Relaxed structures from a DFT study of Al substituting for Si at the Σ5 (310)[001] symmetric tilt grain boundary in fluorite NiSi2

They can include metastable forms and reference structures, such as a clean host or a free molecule. Learned potentials proposed many of the starting structures, and made any amorphous part.

A periodic cell (AlNi56Si111), relaxed in r2SCAN with the first 26 atoms held:
168
Lattice="5.3861 8.5162 0 -5.3861 8.5162 0 0 0 24.5604" pbc="T T T"
Ni -2.555 5.174 0.981
Ni 2.831 5.174 0.981
Si -3.897 9 1.099
Si 1.489 9.001 1.099
Si -1.43 9.138 1.162
Si 3.956 9.138 1.162
Ni 0.074 2.162 1.95
Ni 0.074 10.678 1.95
Ni -0.148 6.167 22.592
Ni -0.148 14.683 22.592
Si -3.992 10.443 22.722
Si 1.394 10.443 22.722
Si -1.388 10.543 22.737
Si 3.998 10.544 22.737
Si -1.474 4.523 23.595
Si -1.474 13.039 23.595
Si 1.407 4.787 23.678
Ni -2.56 8.873 23.684
Ni 2.826 8.874 23.684
Si 1.407 13.303 23.678
Ni -4.142 7.049 24.383
Si -1.248 7.027 24.362
Ni 1.244 7.049 24.383
Si 4.138 7.027 24.362
Si 0.133 2.947 24.469
Si 0.133 11.463 24.469
Si -3.951 6.644 2.028
Si 1.435 6.645 2.028
Si -1.294 6.658 2.136
Si 4.091 6.659 2.137
Si -1.291 3.986 2.628
Si 1.472 3.992 2.635
Si -1.29 12.503 2.627
Si 1.47 12.508 2.635
Ni -2.603 8.307 3.017
Ni 2.78 8.307 3.018
Ni 0.088 5.711 3.646
Ni 0.087 14.227 3.646
Si -3.97 10.008 3.683
Si -1.24 10.009 3.714
Si 1.413 10.007 3.686
Si 4.143 10.01 3.712
Ni -2.604 11.711 4.494
Ni 2.776 11.712 4.496
Si -3.975 7.403 4.577
Si -1.239 7.424 4.619
Si 1.409 7.404 4.579
Si 4.146 7.423 4.619
Si -1.267 4.862 5.313
Si 1.44 4.859 5.309
Si -1.267 13.379 5.316
Si 1.436 13.378 5.314
Ni 0.105 0.604 5.421
Ni 0.102 9.121 5.43
Si -1.271 2.297 6.195
Si -3.919 10.812 6.2
Si -1.273 10.816 6.201
Si 1.465 10.815 6.205
Ni -2.619 6.543 6.252
Ni 2.765 6.542 6.255
Ni 0.093 3.993 6.973
Ni 0.087 12.515 6.985
Si -3.956 8.247 7.103
Si -1.259 8.246 7.104
Si 1.428 8.245 7.108
Si 4.132 8.243 7.095
Si -1.249 5.658 7.888
Si 1.406 5.667 7.9
Ni -2.58 9.926 7.919
Ni 2.816 9.921 7.915
Si -1.259 14.179 7.903
Si 1.413 14.186 7.904
Si -1.227 3.128 8.695
Si 1.444 3.129 8.677
Si 1.455 11.643 8.672
Si -1.244 11.653 8.703
Ni 0.048 7.362 8.764
Ni 0.055 15.882 8.754
Ni -2.579 4.782 9.518
Ni 2.775 4.793 9.536
Si -3.961 9.057 9.595
Si 1.429 9.057 9.586
Si -1.305 9.095 9.795
Si 4.088 9.093 9.797
Ni 0.156 2.324 10.309
Ni 0.158 10.83 10.289
Si -3.993 6.44 10.449
Si 1.403 6.469 10.447
Si -1.393 6.56 10.431
Si 4.015 6.553 10.438
Si 1.489 3.967 11.302
Si 1.484 12.496 11.264
Si -1.402 3.714 11.384
Ni -2.82 8.128 11.402
Ni 2.57 8.142 11.399
Si -1.39 12.231 11.364
Si -4.137 9.971 12.082
Ni -1.242 9.964 12.09
Si 1.264 9.997 12.07
Ni 4.152 9.963 12.105
Si -0.116 5.553 12.18
Al -0.109 14.08 12.327
Ni 2.55 11.868 13.248
Ni -2.802 11.869 13.257
Si 1.444 7.887 13.438
Si -1.481 8.023 13.381
Si 3.912 8.01 13.385
Si -3.943 7.862 13.453
Ni -0.062 6.345 14.225
Si -1.413 10.391 14.299
Si 3.951 10.393 14.301
Si -4.068 10.384 14.411
Si 1.298 10.381 14.411
Ni -0.061 14.928 14.381
Si -1.469 4.523 14.911
Si 1.312 4.528 14.905
Si -1.448 13.06 14.924
Si 1.295 13.066 14.916
Ni -2.759 8.738 15.303
Ni 2.601 8.734 15.303
Ni -0.078 2.798 15.922
Ni -0.075 11.328 15.93
Si -1.401 7.022 15.963
Si 1.25 7.018 15.993
Si 3.96 7.058 16.04
Si -4.111 7.057 16.068
Ni -2.757 5.318 16.789
Ni 2.609 5.316 16.79
Si -4.135 9.608 16.907
Si -1.392 9.633 16.866
Si 1.243 9.614 16.906
Si 3.985 9.624 16.865
Si -1.422 3.647 17.598
Si 1.274 3.644 17.6
Si -1.426 12.169 17.6
Si 1.28 12.167 17.603
Ni -0.094 7.903 17.711
Ni -0.093 16.445 17.765
Si -1.444 6.204 18.497
Si 1.274 6.204 18.491
Ni -2.753 10.483 18.544
Ni 2.629 10.483 18.544
Si -1.454 14.725 18.498
Si 1.283 14.726 18.494
Ni -0.076 4.497 19.279
Ni -0.076 13.024 19.274
Si -4.11 8.784 19.412
Si -1.42 8.772 19.392
Si 1.269 8.772 19.385
Si 3.959 8.786 19.418
Si -1.4 2.83 20.198
Si 1.272 2.838 20.194
Ni -2.797 7.086 20.208
Ni 2.582 7.086 20.208
Si -1.396 11.35 20.195
Si 1.268 11.358 20.191
Si -1.44 5.364 20.969
Si 1.25 5.356 20.996
Ni -0.039 9.648 21.05
Si -1.441 13.882 20.969
Si 1.251 13.874 20.997
Ni -0.038 1.139 21.068
Ni -2.77 12.22 21.839
Ni 2.612 12.22 21.839
Si -1.412 7.948 21.878
Si 3.971 7.947 21.879
Si -4.077 7.909 22.084
Si 1.307 7.91 22.085

A periodic cell (AlNi56Si111), relaxed in r2SCAN with the first 26 atoms held:
168
Lattice="5.3861 8.5162 0 -5.3861 8.5162 0 0 0 24.5604" pbc="T T T"
Ni -2.555 5.174 0.981
Ni 2.831 5.174 0.981
Si -3.897 9 1.099
Si 1.489 9.001 1.099
Si -1.43 9.138 1.162
Si 3.956 9.138 1.162
Ni 0.074 2.162 1.95
Ni 0.074 10.678 1.95
Ni -0.148 6.167 22.592
Ni -0.148 14.683 22.592
Si -3.992 10.443 22.722
Si 1.394 10.443 22.722
Si -1.388 10.543 22.737
Si 3.998 10.544 22.737
Si -1.474 4.523 23.595
Si -1.474 13.039 23.595
Si 1.407 4.787 23.678
Ni -2.56 8.873 23.684
Ni 2.826 8.874 23.684
Si 1.407 13.303 23.678
Ni -4.142 7.049 24.383
Si -1.248 7.027 24.362
Ni 1.244 7.049 24.383
Si 4.138 7.027 24.362
Si 0.133 2.947 24.469
Si 0.133 11.463 24.469
Si -3.949 6.648 2.03
Si 1.437 6.647 2.03
Si -1.295 6.661 2.139
Si 4.09 6.661 2.139
Si -1.29 3.991 2.631
Si 1.471 3.996 2.638
Si -1.289 12.508 2.63
Si 1.471 12.512 2.639
Ni -2.602 8.312 3.022
Ni 2.783 8.312 3.022
Ni 0.088 5.718 3.652
Si -3.969 10.015 3.688
Si -1.241 10.017 3.719
Si 1.416 10.015 3.689
Si 4.145 10.018 3.717
Ni 0.089 14.235 3.652
Ni -2.606 11.723 4.501
Ni 2.779 11.722 4.503
Si -3.974 7.413 4.585
Si -1.237 7.433 4.627
Si 1.411 7.413 4.585
Si 4.149 7.434 4.625
Si -1.267 4.876 5.324
Si 1.44 4.873 5.32
Si -1.267 13.392 5.322
Si 1.44 13.39 5.321
Ni 0.107 0.617 5.432
Ni 0.107 9.133 5.437
Si -1.266 2.314 6.205
Si -3.92 10.831 6.21
Si -1.268 10.832 6.204
Si 1.467 10.83 6.213
Ni -2.618 6.557 6.268
Ni 2.768 6.556 6.263
Ni 0.09 4.016 6.992
Ni 0.091 12.534 6.994
Si -3.954 8.264 7.115
Si -1.254 8.262 7.114
Si 1.434 8.262 7.118
Si 4.133 8.261 7.107
Si -1.254 5.679 7.914
Si 1.411 5.688 7.916
Ni -2.573 9.948 7.923
Ni 2.82 9.944 7.925
Si -1.256 14.197 7.91
Si 1.412 14.204 7.919
Si -1.234 3.157 8.715
Si 1.454 3.152 8.687
Si -1.238 11.674 8.712
Si 1.462 11.667 8.682
Ni 0.055 7.382 8.781
Ni 0.051 15.902 8.776
Ni -2.595 4.809 9.559
Ni 2.786 4.814 9.556
Si -3.959 9.087 9.596
Si 1.437 9.081 9.599
Si -1.292 9.119 9.799
Si 4.092 9.123 9.812
Ni 0.162 2.353 10.315
Ni 0.17 10.863 10.3
Si 4.004 6.586 10.446
Si -3.985 6.484 10.455
Si 1.397 6.483 10.468
Si -1.381 6.583 10.451
Si 1.487 4.003 11.316
Si 1.487 12.505 11.311
Si -1.386 3.735 11.409
Ni -2.813 8.153 11.396
Ni 2.572 8.154 11.415
Si -1.375 12.25 11.374
Si -4.08 10.019 12.063
Ni -1.228 9.984 12.084
Si 1.247 10 12.082
Ni 4.167 9.985 12.111
Si -0.114 5.575 12.213
Si -0.107 14.09 12.189
Ni -2.774 11.805 13.195
Ni 2.563 11.862 13.26
Si -3.959 7.915 13.436
Si 1.426 7.892 13.45
Si -1.496 8.046 13.368
Si 3.903 8.03 13.389
Ni -0.119 6.413 14.228
Ni -0.055 14.874 14.231
Si -1.413 10.377 14.303
Si 3.945 10.381 14.315
Si -4.091 10.399 14.413
Si 1.31 10.372 14.421
Al 1.286 4.538 14.847
Si -1.458 4.529 14.928
Si -1.461 13.036 14.912
Si 1.303 13.045 14.911
Ni -2.792 8.744 15.296
Ni 2.606 8.715 15.301
Ni -0.114 2.764 15.947
Ni -0.075 11.317 15.928
Si -4.133 7.024 15.998
Si -1.431 7.037 15.973
Si 1.247 6.998 15.988
Si 3.984 7.022 15.97
Ni -2.777 5.313 16.784
Ni 2.648 5.331 16.809
Si -4.148 9.606 16.909
Si -1.407 9.624 16.859
Si 1.246 9.595 16.904
Si 3.974 9.602 16.873
Si -1.434 3.643 17.602
Si 1.276 3.651 17.572
Si -1.424 12.163 17.598
Si 1.275 12.156 17.604
Ni -0.1 7.9 17.71
Ni -0.089 16.411 17.721
Si -1.453 6.199 18.486
Si 1.284 6.205 18.483
Ni -2.755 10.482 18.541
Ni 2.621 10.473 18.549
Si -1.444 14.72 18.507
Si 1.278 14.714 18.49
Ni -0.076 4.501 19.27
Ni -0.073 13.009 19.283
Si -4.114 8.772 19.386
Si -1.423 8.771 19.393
Si 1.26 8.765 19.389
Si 3.964 8.768 19.395
Si -1.399 2.829 20.191
Si 1.27 2.84 20.183
Ni -2.801 7.083 20.205
Ni 2.581 7.089 20.214
Si -1.4 11.343 20.195
Si 1.269 11.348 20.199
Si -1.438 5.364 20.965
Si 1.249 5.356 20.991
Si -1.442 13.88 20.968
Si 1.253 13.871 20.997
Ni -0.038 1.131 21.05
Ni -0.043 9.643 21.056
Ni -2.774 12.22 21.837
Ni 2.617 12.219 21.839
Si -1.416 7.944 21.877
Si 3.971 7.948 21.879
Si -4.077 7.909 22.082
Si 1.308 7.909 22.086

A periodic cell (AlNi56Si111), relaxed in r2SCAN with the first 26 atoms held:
168
Lattice="5.3861 8.5162 0 -5.3861 8.5162 0 0 0 24.5604" pbc="T T T"
Ni -2.555 5.174 0.981
Ni 2.831 5.174 0.981
Si -3.897 9 1.099
Si 1.489 9.001 1.099
Si -1.43 9.138 1.162
Si 3.956 9.138 1.162
Ni 0.074 2.162 1.95
Ni 0.074 10.678 1.95
Ni -0.148 6.167 22.592
Ni -0.148 14.683 22.592
Si -3.992 10.443 22.722
Si 1.394 10.443 22.722
Si -1.388 10.543 22.737
Si 3.998 10.544 22.737
Si -1.474 4.523 23.595
Si -1.474 13.039 23.595
Si 1.407 4.787 23.678
Ni -2.56 8.873 23.684
Ni 2.826 8.874 23.684
Si 1.407 13.303 23.678
Ni -4.142 7.049 24.383
Si -1.248 7.027 24.362
Ni 1.244 7.049 24.383
Si 4.138 7.027 24.362
Si 0.133 2.947 24.469
Si 0.133 11.463 24.469
Si -3.945 6.651 2.03
Si 1.443 6.652 2.031
Si -1.291 6.661 2.139
Si 4.092 6.663 2.14
Si -1.284 3.997 2.628
Si 1.474 3.998 2.639
Si -1.284 12.511 2.632
Si 1.474 12.517 2.635
Ni -2.598 8.315 3.021
Ni 2.788 8.317 3.025
Ni 0.098 5.723 3.651
Si -3.961 10.023 3.686
Si -1.238 10.021 3.721
Si 1.422 10.022 3.688
Si 4.15 10.023 3.719
Ni 0.094 14.241 3.651
Ni -2.599 11.729 4.506
Ni 2.786 11.734 4.495
Si -3.965 7.419 4.586
Si -1.226 7.442 4.624
Si 1.418 7.42 4.588
Si 4.159 7.442 4.627
Si -1.256 4.883 5.321
Si 1.451 4.885 5.324
Si -1.26 13.402 5.324
Si 1.45 13.403 5.319
Ni 0.12 0.627 5.434
Ni 0.114 9.141 5.438
Si -1.255 2.33 6.194
Si -3.908 10.838 6.218
Si -1.256 10.843 6.211
Si 1.472 10.846 6.202
Ni -2.599 6.567 6.264
Ni 2.78 6.57 6.272
Ni 0.101 4.027 6.994
Ni 0.099 12.55 6.992
Si -3.929 8.28 7.111
Si -1.24 8.271 7.119
Si 1.444 8.274 7.119
Si 4.146 8.278 7.11
Si -1.24 5.693 7.917
Si 1.425 5.698 7.924
Ni -2.549 9.96 7.938
Ni 2.825 9.97 7.906
Si -1.241 14.211 7.92
Si 1.429 14.217 7.911
Si -1.231 3.176 8.71
Si 1.472 3.168 8.688
Si -1.217 11.688 8.726
Si 1.466 11.687 8.677
Ni 0.069 7.391 8.79
Ni 0.084 15.919 8.764
Ni -2.591 4.831 9.562
Ni 2.801 4.826 9.569
Si -3.932 9.102 9.607
Si 1.449 9.099 9.578
Si -1.269 9.127 9.824
Si 4.121 9.14 9.764
Ni 0.17 2.366 10.301
Ni 0.186 10.876 10.313
Si 4.04 6.595 10.427
Si -3.975 6.511 10.461
Si 1.423 6.511 10.491
Si -1.363 6.596 10.463
Si 1.507 3.997 11.317
Ni 2.653 8.182 11.348
Si 1.499 12.536 11.315
Si -1.381 3.755 11.393
Ni -2.8 8.175 11.427
Si -1.369 12.218 11.422
Si 1.442 10.071 12.014
Si -4.168 10.008 12.09
Ni 4.155 10.03 12.097
Si -0.091 5.571 12.213
Ni -1.087 9.919 12.162
Si -0.111 14.085 12.19
Al 1.296 7.838 13.327
Ni -2.812 11.834 13.261
Ni 2.571 11.867 13.26
Si -3.976 7.906 13.446
Si -1.498 7.982 13.415
Si 3.896 8.049 13.36
Ni -0.071 14.867 14.232
Ni -0.156 6.247 14.291
Si -1.434 10.373 14.335
Si 3.95 10.383 14.313
Si -4.092 10.367 14.428
Si 1.262 10.37 14.379
Si 1.279 4.497 14.931
Si -1.476 13.033 14.919
Si 1.286 13.029 14.914
Si -1.508 4.47 14.955
Ni -2.785 8.713 15.309
Ni 2.583 8.719 15.269
Ni -0.085 11.32 15.938
Ni -0.092 2.763 15.952
Si -4.149 7.002 16.001
Si -1.444 6.996 15.994
Si 1.231 7.004 15.961
Si 3.946 7.018 15.951
Ni -2.803 5.29 16.805
Ni 2.605 5.303 16.782
Si -4.151 9.583 16.917
Si -1.407 9.615 16.865
Si 1.243 9.593 16.892
Si 3.956 9.592 16.859
Si -1.44 3.632 17.606
Si 1.268 3.631 17.603
Si 1.255 12.14 17.622
Si -1.437 12.157 17.605
Ni -0.103 7.892 17.704
Ni -0.115 16.397 17.71
Si -1.464 6.192 18.49
Si 1.271 6.199 18.475
Ni -2.761 10.47 18.546
Ni 2.62 10.467 18.548
Si -1.467 14.703 18.489
Si 1.257 14.706 18.496
Ni -0.084 4.496 19.273
Ni -0.096 13.005 19.29
Si -4.129 8.76 19.382
Si -1.423 8.763 19.394
Si 1.257 8.76 19.382
Si 3.957 8.763 19.393
Si -1.405 2.822 20.194
Si 1.266 2.834 20.193
Ni -2.809 7.08 20.202
Ni 2.577 7.079 20.203
Si -1.41 11.334 20.202
Si 1.263 11.347 20.196
Si -1.443 5.362 20.968
Si 1.244 5.353 20.991
Si -1.449 13.879 20.972
Si 1.244 13.868 20.995
Ni -0.042 1.126 21.051
Ni -0.042 9.639 21.055
Ni -2.779 12.219 21.843
Ni 2.612 12.219 21.838
Si -1.421 7.941 21.876
Si 3.966 7.942 21.875
Si -4.079 7.908 22.084
Si 1.308 7.907 22.083

A periodic cell (AlNi56Si111), relaxed in r2SCAN with the first 26 atoms held:
168
Lattice="5.3861 8.5162 0 -5.3861 8.5162 0 0 0 24.5604" pbc="T T T"
Ni -2.555 5.174 0.981
Ni 2.831 5.174 0.981
Si -3.897 9 1.099
Si 1.489 9.001 1.099
Si -1.43 9.138 1.162
Si 3.956 9.138 1.162
Ni 0.074 2.162 1.95
Ni 0.074 10.678 1.95
Ni -0.148 6.167 22.592
Ni -0.148 14.683 22.592
Si -3.992 10.443 22.722
Si 1.394 10.443 22.722
Si -1.388 10.543 22.737
Si 3.998 10.544 22.737
Si -1.474 4.523 23.595
Si -1.474 13.039 23.595
Si 1.407 4.787 23.678
Ni -2.56 8.873 23.684
Ni 2.826 8.874 23.684
Si 1.407 13.303 23.678
Ni -4.142 7.049 24.383
Si -1.248 7.027 24.362
Ni 1.244 7.049 24.383
Si 4.138 7.027 24.362
Si 0.133 2.947 24.469
Si 0.133 11.463 24.469
Si -3.952 6.646 2.029
Si 1.436 6.649 2.027
Si -1.299 6.664 2.136
Si 4.088 6.662 2.139
Si -1.292 3.991 2.629
Si 1.469 3.996 2.637
Si -1.291 12.506 2.63
Si 1.468 12.512 2.636
Ni -2.609 8.311 3.019
Ni 2.781 8.312 3.022
Ni 0.086 5.72 3.642
Ni 0.086 14.232 3.65
Si -3.973 10.013 3.689
Si -1.246 10.015 3.714
Si 1.412 10.012 3.687
Si 4.142 10.017 3.716
Ni -2.608 11.718 4.499
Ni 2.771 11.72 4.499
Si -3.981 7.414 4.582
Si -1.245 7.43 4.622
Si 1.407 7.411 4.582
Si 4.147 7.431 4.625
Si -1.275 4.878 5.308
Si 1.438 4.872 5.307
Si -1.27 13.387 5.32
Si 1.432 13.387 5.321
Ni 0.103 0.617 5.434
Ni 0.096 9.128 5.428
Si -1.277 2.311 6.2
Si -3.922 10.828 6.211
Si -1.274 10.826 6.207
Si 1.453 10.826 6.206
Ni 2.767 6.55 6.259
Ni -2.628 6.556 6.26
Ni 0.084 4.021 6.968
Ni 0.08 12.528 6.994
Si -3.959 8.264 7.12
Si -1.262 8.258 7.107
Si 1.424 8.252 7.105
Si 4.125 8.258 7.106
Si -1.263 5.676 7.9
Si 1.41 5.678 7.908
Ni -2.574 9.941 7.93
Ni 2.796 9.934 7.911
Si -1.263 14.191 7.915
Si 1.399 14.204 7.91
Si 1.442 3.149 8.673
Si -1.257 3.159 8.675
Si -1.24 11.663 8.727
Si 1.444 11.657 8.683
Ni 0.05 7.376 8.764
Ni 0.046 15.904 8.773
Ni -2.613 4.805 9.539
Ni 2.778 4.802 9.557
Si -3.961 9.083 9.618
Si 1.42 9.071 9.593
Si -1.299 9.113 9.817
Si 4.08 9.121 9.799
Ni 0.117 2.366 10.266
Ni 0.168 10.857 10.322
Si -1.37 6.555 10.429
Si 4.002 6.576 10.437
Si -3.988 6.482 10.451
Si 1.385 6.468 10.453
Si 1.474 3.984 11.32
Si 1.485 12.517 11.311
Si -1.399 3.743 11.382
Ni -2.766 8.098 11.405
Ni 2.564 8.119 11.4
Si -1.404 12.232 11.413
Ni 3.999 10.029 12.042
Al -4.115 10.015 12.066
Ni -1.211 9.975 12.112
Si 1.354 10.028 12.057
Si -0.118 5.559 12.203
Si -0.119 14.085 12.19
Ni -2.806 11.887 13.297
Ni 2.569 11.881 13.278
Si 1.437 7.896 13.435
Si -1.474 8.036 13.392
Si 3.921 8.05 13.361
Si -3.931 7.897 13.46
Ni -0.058 6.355 14.24
Ni -0.059 14.871 14.234
Si -1.427 10.38 14.314
Si 3.996 10.391 14.279
Si 1.294 10.375 14.405
Si -4.052 10.371 14.462
Si -1.451 4.52 14.927
Si 1.307 4.532 14.931
Si -1.452 13.045 14.93
Si 1.301 13.041 14.917
Ni -2.744 8.708 15.334
Ni 2.622 8.731 15.287
Ni -0.076 2.802 15.948
Ni -0.073 11.313 15.938
Si -4.125 7.015 15.997
Si -1.392 7.007 15.983
Si 1.267 7.019 15.996
Si 3.982 7.022 15.964
Ni -2.766 5.306 16.787
Ni 2.624 5.318 16.796
Si -4.13 9.6 16.91
Si -1.384 9.618 16.881
Si 1.26 9.6 16.901
Si 3.986 9.622 16.861
Si -1.426 3.64 17.608
Si 1.283 3.646 17.611
Si -1.423 12.161 17.601
Si 1.282 12.154 17.606
Ni -0.077 7.895 17.721
Ni -0.093 16.416 17.709
Si -1.448 6.201 18.491
Si 1.29 6.201 18.496
Ni -2.753 10.48 18.549
Ni 2.631 10.473 18.55
Si -1.448 14.721 18.496
Si 1.282 14.719 18.484
Ni -0.076 4.502 19.28
Ni -0.074 13.016 19.276
Si -4.117 8.77 19.387
Si -1.415 8.769 19.393
Si 1.275 8.767 19.394
Si 3.969 8.768 19.394
Si -1.396 2.828 20.196
Si 1.271 2.838 20.195
Ni -2.8 7.085 20.203
Ni 2.591 7.084 20.214
Si -1.396 11.346 20.198
Si 1.271 11.352 20.193
Si -1.441 5.365 20.968
Si 1.253 5.357 20.997
Si -1.437 13.879 20.969
Si 1.252 13.874 20.994
Ni -0.037 1.13 21.053
Ni -0.038 9.645 21.054
Ni -2.771 12.22 21.84
Ni 2.614 12.22 21.838
Si -1.415 7.945 21.877
Si 3.974 7.948 21.88
Si -4.076 7.909 22.084
Si 1.31 7.908 22.085

A slab (AlNi56Si111), relaxed in r2SCAN with the first 26 atoms held:
168
Lattice="5.3861 8.5162 0 -5.3861 8.5162 0 0 0 37.64" pbc="T T F"
Ni -0.23 6.217 18.13
Ni -0.23 14.733 18.13
Si -4.056 10.479 18.212
Si 1.33 10.479 18.212
Si -1.439 10.577 18.234
Si 3.947 10.577 18.234
Si -1.525 4.531 19.101
Si -1.525 13.046 19.101
Si 1.354 4.805 19.171
Ni -2.628 8.946 19.198
Ni 2.758 8.946 19.198
Si 1.354 13.321 19.171
Ni -4.043 7.02 19.839
Si -1.496 6.996 19.829
Ni 1.343 7.019 19.839
Si 3.89 6.996 19.829
Si 0.082 2.97 19.974
Si 0.082 11.487 19.974
Ni -2.606 5.163 21.07
Ni 2.78 5.162 21.07
Si -3.947 8.991 21.174
Si 1.439 8.991 21.174
Si -1.452 9.127 21.224
Si 3.934 9.127 21.224
Ni 0.034 2.175 22.011
Ni 0.034 10.691 22.011
Si 2.509 4.199 6.482
Si 2.533 12.746 6.504
Si 1.219 2.398 7.211
Si 1.212 10.99 7.277
Si -0.99 3.25 7.631
Si -1.005 11.803 7.681
Si 0.817 4.919 8.037
Si 0.854 13.457 8.082
Ni -0.143 0.982 8.197
Ni -0.12 9.537 8.233
Si -4.001 7.924 8.907
Si -1.587 7.904 8.923
Si 1.341 7.886 8.911
Si 3.775 7.861 8.914
Ni -2.916 11.986 8.929
Ni 2.547 12.049 8.994
Ni -0.094 6.234 9.735
Ni -0.014 14.81 9.709
Si -4.19 10.359 9.82
Si -1.488 10.399 9.815
Si 1.244 10.379 9.838
Si 3.896 10.366 9.788
Si -1.473 4.533 10.546
Al -1.462 13.044 10.473
Si 1.227 4.489 10.567
Si 1.222 13.009 10.599
Ni -2.819 8.793 10.802
Ni 2.565 8.761 10.79
Si 3.947 7.033 11.386
Si -4.173 7.067 11.446
Si -1.453 7.057 11.405
Si 1.189 7.054 11.442
Ni -0.135 2.792 11.493
Ni -0.086 11.275 11.52
Ni -2.815 5.384 12.32
Ni 2.54 5.393 12.33
Si -4.185 9.632 12.385
Si -1.46 9.644 12.383
Si 1.217 9.602 12.393
Si 3.916 9.632 12.371
Si -1.485 3.672 13.128
Si 1.228 3.674 13.14
Si -1.483 12.195 13.11
Ni -0.159 7.903 13.184
Si 1.24 12.185 13.153
Ni -0.151 16.427 13.174
Si -1.507 6.238 14.025
Si 1.213 6.242 14.012
Si 3.874 6.242 14.012
Si 1.218 14.76 14
Ni -2.821 10.513 14.059
Ni 2.578 10.504 14.064
Ni -0.137 4.526 14.805
Ni -0.134 13.052 14.799
Si -4.182 8.798 14.866
Si -1.48 8.797 14.882
Si 1.204 8.795 14.867
Si 3.916 8.791 14.883
Si -1.453 2.852 15.707
Si 1.207 2.863 15.708
Ni -2.868 7.131 15.729
Ni 2.521 7.134 15.733
Si -1.456 11.378 15.694
Si 1.208 11.381 15.704
Ni -0.095 1.144 16.55
Si -1.502 5.407 16.484
Si 1.181 5.403 16.517
Ni -0.1 9.667 16.543
Si -1.499 13.925 16.481
Si 1.18 13.92 16.518
Ni -2.829 12.258 17.335
Ni 2.554 12.257 17.337
Si -1.476 7.994 17.39
Si 3.911 7.992 17.392
Si -4.136 7.937 17.601
Si 1.249 7.94 17.601
Si -4.003 6.656 22.083
Si 1.383 6.656 22.082
Si -1.303 6.675 22.176
Si 4.083 6.674 22.176
Si -1.336 3.991 22.71
Si 1.429 3.996 22.71
Si -1.336 12.507 22.71
Si 1.429 12.513 22.71
Ni -2.646 8.307 23.074
Ni 2.741 8.306 23.074
Ni 0.049 5.702 23.704
Si -4.004 10.02 23.746
Si 1.383 10.02 23.746
Ni 0.049 14.218 23.704
Si -1.296 10.024 23.768
Si 4.09 10.024 23.768
Si -4.014 7.399 24.64
Si 1.372 7.399 24.64
Ni -2.652 11.718 24.561
Ni 2.734 11.718 24.56
Si -1.279 7.412 24.668
Si 4.107 7.412 24.668
Ni 0.053 0.621 25.442
Si 1.381 4.848 25.398
Si -1.29 4.851 25.392
Ni 0.053 9.138 25.443
Si -1.29 13.367 25.392
Si 1.381 13.364 25.398
Si -1.314 2.312 26.279
Si 1.407 2.313 26.28
Ni -2.65 6.514 26.29
Ni 2.736 6.514 26.289
Si -1.314 10.828 26.28
Si 1.407 10.829 26.28
Ni 0.043 3.987 27.087
Si -3.964 8.263 27.103
Si -1.33 8.263 27.104
Si 1.423 8.263 27.103
Si 4.056 8.264 27.103
Ni 0.043 12.503 27.087
Ni -2.644 9.939 27.924
Ni 2.742 9.939 27.924
Si -1.294 5.668 27.983
Si 1.382 5.667 27.982
Si -1.294 14.183 27.982
Si 1.382 14.183 27.982
Ni 0.044 7.408 28.638
Ni 0.043 15.924 28.638
Si -1.334 3.154 28.884
Si 1.425 3.15 28.878
Si -1.334 11.669 28.884
Si 1.425 11.667 28.878
Ni -2.65 4.888 29.619
Ni 2.736 4.888 29.618
Si -3.998 9.03 29.715
Si -1.297 9.032 29.721
Si 1.388 9.031 29.714
Si 4.089 9.033 29.721
Ni 0.048 2.179 30.316
Ni 0.048 10.695 30.316
Si -1.156 6.485 30.468
Si 1.247 6.483 30.469
Si -1.159 15.002 30.468
Si 1.244 14.999 30.468
Ni -2.65 7.992 31.139
Ni 2.736 7.996 31.14
